Relaxed structures from a DFT study of an adlayer of atomic Rh on Al/Rh-terminated RhAl(110)

They can include metastable forms and reference structures, such as a clean host or a free molecule. Learned potentials proposed many of the starting structures, and made any amorphous part.

A slab (Al32Rh48), relaxed in rev-vdW-DF2 with the first 32 atoms held:
80
Lattice="10.3569 0 0 -3.4523 9.7646 0 0 0 22.5" pbc="T T F"
Rh 0.863 1.221 6
Al 3.452 1.221 6
Rh 6.042 1.221 6
Al 8.631 1.221 6
Al 0 3.662 6
Rh 2.589 3.662 6
Al 5.178 3.662 6
Rh 7.768 3.662 6
Rh -0.863 6.103 6
Al 1.726 6.103 6
Rh 4.315 6.103 6
Al 6.905 6.103 6
Al -1.726 8.544 6
Rh 0.863 8.544 6
Al 3.452 8.544 6
Rh 6.042 8.544 6
Al 0 0 8.114
Rh 2.589 0 8.114
Al 5.178 0 8.114
Rh 7.768 0 8.114
Rh -0.863 2.441 8.114
Al 1.726 2.441 8.114
Rh 4.315 2.441 8.114
Al 6.905 2.441 8.114
Al -1.726 4.882 8.114
Rh 0.863 4.882 8.114
Al 3.452 4.882 8.114
Rh 6.042 4.882 8.114
Rh -2.589 7.324 8.114
Al 0 7.324 8.114
Rh 2.589 7.324 8.114
Al 5.179 7.324 8.114
Rh 0.874 1.215 10.217
Al 3.466 1.215 10.225
Rh 6.053 1.215 10.217
Al 8.645 1.215 10.225
Al -0.021 3.644 10.191
Al 5.157 3.644 10.191
Rh 2.564 3.662 10.195
Rh 7.742 3.662 10.195
Rh -0.868 6.108 10.187
Rh 4.311 6.108 10.187
Al -1.696 8.537 10.242
Rh 0.893 8.538 10.239
Al 3.482 8.537 10.243
Rh 6.072 8.538 10.239
Al 1.736 6.119 10.259
Al 6.914 6.119 10.259
Rh 0.725 4.875 12.221
Rh 5.903 4.875 12.222
Rh 2.627 0.011 12.269
Rh 7.806 0.011 12.268
Rh 4.283 2.459 12.254
Rh 9.461 2.459 12.254
Rh -2.456 7.331 12.337
Rh 2.723 7.331 12.337
Al 1.701 2.444 12.439
Al 6.88 2.444 12.44
Al 3.306 4.839 12.36
Al 8.486 4.839 12.357
Al 0.07 0.003 12.456
Al 5.248 0.002 12.456
Al 0.166 7.342 12.497
Al 5.344 7.341 12.497
Rh -0.809 5.831 14.31
Rh 4.37 5.832 14.309
Rh 3.001 3.406 14.427
Rh 8.179 3.409 14.426
Rh 1.512 0.967 14.479
Rh 4.116 0.96 14.475
Rh 6.69 0.967 14.478
Rh 9.295 0.96 14.474
Rh 0.418 3.421 14.464
Rh 5.596 3.421 14.464
Rh 1.776 5.741 14.469
Rh 6.955 5.743 14.468
Rh 1.897 8.374 14.606
Rh 7.076 8.376 14.606
Rh -0.663 8.452 14.558
Rh 4.516 8.451 14.557

A slab (Al32Rh48), relaxed in rev-vdW-DF2 with the first 32 atoms held:
80
Lattice="10.3569 0 0 -3.4523 9.7646 0 0 0 22.5" pbc="T T F"
Rh 0.863 1.221 6
Al 3.452 1.221 6
Rh 6.042 1.221 6
Al 8.631 1.221 6
Al 0 3.662 6
Rh 2.589 3.662 6
Al 5.178 3.662 6
Rh 7.768 3.662 6
Rh -0.863 6.103 6
Al 1.726 6.103 6
Rh 4.315 6.103 6
Al 6.905 6.103 6
Al -1.726 8.544 6
Rh 0.863 8.544 6
Al 3.452 8.544 6
Rh 6.042 8.544 6
Al 0 0 8.114
Rh 2.589 0 8.114
Al 5.178 0 8.114
Rh 7.768 0 8.114
Rh -0.863 2.441 8.114
Al 1.726 2.441 8.114
Rh 4.315 2.441 8.114
Al 6.905 2.441 8.114
Al -1.726 4.882 8.114
Rh 0.863 4.882 8.114
Al 3.452 4.882 8.114
Rh 6.042 4.882 8.114
Rh -2.589 7.324 8.114
Al 0 7.324 8.114
Rh 2.589 7.324 8.114
Al 5.179 7.324 8.114
Rh 0.872 1.199 10.196
Rh 6.026 1.248 10.239
Al 8.621 1.231 10.225
Al -0.01 3.636 10.191
Rh 2.596 3.66 10.186
Al 5.162 3.689 10.242
Rh 7.758 3.671 10.217
Rh -0.854 6.079 10.194
Rh 4.299 6.13 10.239
Al 6.894 6.115 10.225
Al -1.737 8.52 10.191
Rh 0.87 8.542 10.187
Al 3.436 8.571 10.243
Rh 6.032 8.553 10.217
Al 3.463 1.236 10.258
Al 1.737 6.117 10.259
Rh 0.9 4.75 12.222
Rh -0.825 9.633 12.221
Rh 7.763 0.042 12.27
Rh -0.836 2.416 12.254
Rh 4.277 2.571 12.336
Rh 6.037 4.924 12.269
Rh -2.562 7.299 12.253
Rh 2.551 7.452 12.336
Al 1.733 2.29 12.359
Al -1.716 4.861 12.44
Al 0.007 7.173 12.357
Al -3.444 9.742 12.442
Al 5.139 0.163 12.495
Al 6.883 2.51 12.459
Al 3.412 5.045 12.496
Al 5.156 7.392 12.455
Rh 2.314 3.626 14.309
Rh 0.588 8.508 14.309
Rh 0.485 1.527 14.428
Rh -1.24 6.409 14.426
Rh 3.097 1.15 14.467
Rh 8.164 1.77 14.477
Rh -0.369 3.976 14.464
Rh 7.308 4.198 14.481
Rh 1.367 6.032 14.468
Rh 6.439 6.655 14.475
Rh -2.094 8.859 14.465
Rh 5.58 9.08 14.483
Rh 5.533 2.15 14.608
Rh 4.735 4.645 14.558
Rh 3.809 7.029 14.606
Rh 3.006 9.527 14.558

A slab (Al32Rh48), relaxed in rev-vdW-DF2 with the first 32 atoms held:
80
Lattice="10.3569 0 0 -3.4523 9.7646 0 0 0 22.5" pbc="T T F"
Rh 0.863 1.221 6
Al 3.452 1.221 6
Rh 6.042 1.221 6
Al 8.631 1.221 6
Al 0 3.662 6
Rh 2.589 3.662 6
Al 5.178 3.662 6
Rh 7.768 3.662 6
Rh -0.863 6.103 6
Al 1.726 6.103 6
Rh 4.315 6.103 6
Al 6.905 6.103 6
Al -1.726 8.544 6
Rh 0.863 8.544 6
Al 3.452 8.544 6
Rh 6.042 8.544 6
Al 0 0 8.114
Rh 2.589 0 8.114
Al 5.178 0 8.114
Rh 7.768 0 8.114
Rh -0.863 2.441 8.114
Al 1.726 2.441 8.114
Rh 4.315 2.441 8.114
Al 6.905 2.441 8.114
Al -1.726 4.882 8.114
Rh 0.863 4.882 8.114
Al 3.452 4.882 8.114
Rh 6.042 4.882 8.114
Rh -2.589 7.324 8.114
Al 0 7.324 8.114
Rh 2.589 7.324 8.114
Al 5.179 7.324 8.114
Rh 0.857 1.223 10.187
Al 3.462 1.246 10.192
Rh 6.051 1.212 10.216
Al 8.647 1.194 10.243
Rh 7.783 3.635 10.238
Rh 2.581 3.685 10.195
Al 5.189 3.651 10.224
Rh -0.87 6.106 10.186
Al 1.736 6.128 10.192
Rh 4.325 6.094 10.217
Al 6.921 6.077 10.243
Al 3.462 8.533 10.225
Rh 6.057 8.518 10.239
Rh 0.854 8.567 10.194
Al -0.011 3.648 10.258
Al -1.738 8.53 10.259
Rh 2.55 0.132 12.222
Rh 0.823 5.013 12.222
Rh 9.533 2.317 12.336
Rh 4.289 2.468 12.253
Rh 6.045 4.84 12.27
Rh 7.806 7.196 12.336
Rh 2.561 7.349 12.254
Rh 4.318 9.725 12.268
Al 5.168 0.023 12.438
Al 1.72 2.593 12.36
Al 3.442 4.906 12.439
Al -0.007 7.475 12.356
Al 6.926 2.374 12.456
Al 8.667 4.721 12.495
Al 5.199 7.256 12.457
Al 6.943 9.603 12.497
Rh 1.136 1.26 14.309
Rh -0.587 6.142 14.309
Rh 2.969 3.36 14.427
Rh 1.24 8.24 14.426
Rh 6.499 0.688 14.479
Rh 3.82 0.909 14.463
Rh 5.644 3.114 14.478
Rh 0.358 3.736 14.468
Rh 4.773 5.569 14.481
Rh 2.095 5.79 14.464
Rh 3.919 7.997 14.476
Rh -1.369 8.617 14.468
Rh 9.074 0.241 14.558
Rh 8.276 2.737 14.606
Rh 7.348 5.124 14.559
Rh 6.548 7.619 14.606

A slab (Al32Rh49), relaxed in rev-vdW-DF2 with the first 32 atoms held:
81
Lattice="10.3569 0 0 -3.4523 9.7646 0 0 0 22.5" pbc="T T F"
Rh 0.863 1.221 6
Al 3.452 1.221 6
Rh 6.042 1.221 6
Al 8.631 1.221 6
Al 0 3.662 6
Rh 2.589 3.662 6
Al 5.178 3.662 6
Rh 7.768 3.662 6
Rh -0.863 6.103 6
Al 1.726 6.103 6
Rh 4.315 6.103 6
Al 6.905 6.103 6
Al -1.726 8.544 6
Rh 0.863 8.544 6
Al 3.452 8.544 6
Rh 6.042 8.544 6
Al 0 0 8.114
Rh 2.589 0 8.114
Al 5.178 0 8.114
Rh 7.768 0 8.114
Rh -0.863 2.441 8.114
Al 1.726 2.441 8.114
Rh 4.315 2.441 8.114
Al 6.905 2.441 8.114
Al -1.726 4.882 8.114
Rh 0.863 4.882 8.114
Al 3.452 4.882 8.114
Rh 6.042 4.882 8.114
Rh -2.589 7.324 8.114
Al 0 7.324 8.114
Rh 2.589 7.324 8.114
Al 5.179 7.324 8.114
Rh 0.875 1.195 10.233
Rh 6.029 1.243 10.193
Al 8.633 1.208 10.211
Al 0.014 3.644 10.239
Rh 2.584 3.66 10.19
Al 5.188 3.684 10.199
Rh 7.771 3.659 10.21
Rh -0.845 6.083 10.24
Rh 4.32 6.114 10.191
Al 6.922 6.097 10.238
Rh 6.052 8.535 10.217
Rh 0.85 8.551 10.194
Al 3.465 8.565 10.185
Al 3.437 1.204 10.26
Al 1.719 6.088 10.254
Al -1.707 8.524 10.261
Rh 7.736 0.025 12.244
Rh 9.476 2.402 12.237
Rh 4.275 2.551 12.234
Rh 2.556 7.449 12.198
Rh 0.905 4.769 12.333
Rh 6.015 4.902 12.267
Rh -2.569 7.286 12.291
Al 5.161 0.131 12.36
Al 6.882 2.464 12.422
Al 3.456 5.026 12.365
Al 5.173 7.342 12.437
Rh -0.839 9.68 12.359
Al 6.905 9.688 12.44
Al 1.752 2.305 12.466
Al -1.703 4.82 12.453
Al 0.037 7.184 12.52
Rh 2.838 3.689 14.312
Rh 1.184 8.549 14.337
Rh 6.414 0.926 14.405
Rh 4.722 5.806 14.441
Rh 9.073 0.688 14.464
Rh 0.405 2.708 14.507
Rh 8.194 3.143 14.451
Rh 5.521 3.353 14.483
Rh 7.388 5.583 14.485
Rh 2.119 6.174 14.454
Rh 6.488 8.026 14.495
Rh 3.828 8.229 14.453
Rh 3.83 1.325 14.575
Rh -0.35 5.188 14.6
Rh 1.29 0.384 14.671
Rh -1.27 7.553 14.654
Rh -0.383 9.322 16.195

A slab (Al32Rh49), relaxed in rev-vdW-DF2 with the first 32 atoms held:
81
Lattice="10.3569 0 0 -3.4523 9.7646 0 0 0 22.5" pbc="T T F"
Rh 0.863 1.221 6
Al 3.452 1.221 6
Rh 6.042 1.221 6
Al 8.631 1.221 6
Al 0 3.662 6
Rh 2.589 3.662 6
Al 5.178 3.662 6
Rh 7.768 3.662 6
Rh -0.863 6.103 6
Al 1.726 6.103 6
Rh 4.315 6.103 6
Al 6.905 6.103 6
Al -1.726 8.544 6
Rh 0.863 8.544 6
Al 3.452 8.544 6
Rh 6.042 8.544 6
Al 0 0 8.114
Rh 2.589 0 8.114
Al 5.178 0 8.114
Rh 7.768 0 8.114
Rh -0.863 2.441 8.114
Al 1.726 2.441 8.114
Rh 4.315 2.441 8.114
Al 6.905 2.441 8.114
Al -1.726 4.882 8.114
Rh 0.863 4.882 8.114
Al 3.452 4.882 8.114
Rh 6.042 4.882 8.114
Rh -2.589 7.324 8.114
Al 0 7.324 8.114
Rh 2.589 7.324 8.114
Al 5.179 7.324 8.114
Rh 0.875 1.208 10.225
Rh 6.049 1.221 10.215
Al -0.028 3.634 10.247
Rh 2.565 3.662 10.178
Al 5.184 3.673 10.212
Rh -0.874 6.093 10.163
Al 1.728 6.114 10.191
Rh 4.316 6.104 10.186
Al 6.895 6.093 10.233
Al 3.477 8.54 10.224
Rh 6.053 8.53 10.238
Rh 0.87 8.568 10.186
Al 3.449 1.21 10.255
Al 8.645 1.214 10.253
Rh 7.77 3.659 10.251
Al -1.718 8.545 10.262
Rh 4.288 2.516 12.22
Rh 0.781 4.948 12.212
Rh 2.594 7.353 12.234
Al 3.37 4.934 12.322
Rh 5.979 4.927 12.28
Rh -2.552 7.245 12.263
Al 0.026 7.372 12.26
Rh 4.327 9.748 12.265
Rh 2.636 0.002 12.366
Al 5.216 0.078 12.446
Rh -0.821 2.359 12.358
Al 1.726 2.502 12.37
Al 6.905 2.459 12.421
Al -3.376 9.716 12.435
Al 8.588 4.768 12.572
Al 5.265 7.386 12.746
Rh 2.897 3.526 14.347
Rh -0.733 6.303 14.307
Rh 0.996 8.373 14.316
Rh 6.6 0.967 14.45
Rh 1.138 1.255 14.396
Rh 4.478 5.671 14.43
Rh 9.088 0.189 14.542
Rh 8.188 3.072 14.549
Rh 5.581 3.308 14.47
Rh 0.302 3.786 14.496
Rh 1.827 5.897 14.484
Rh 4.02 1.221 14.566
Rh 7.137 5.53 14.612
Rh 3.528 8.186 14.561
Rh -2.596 8.307 14.603
Rh 5.692 7.556 15.58
Rh -0.78 9.338 15.778
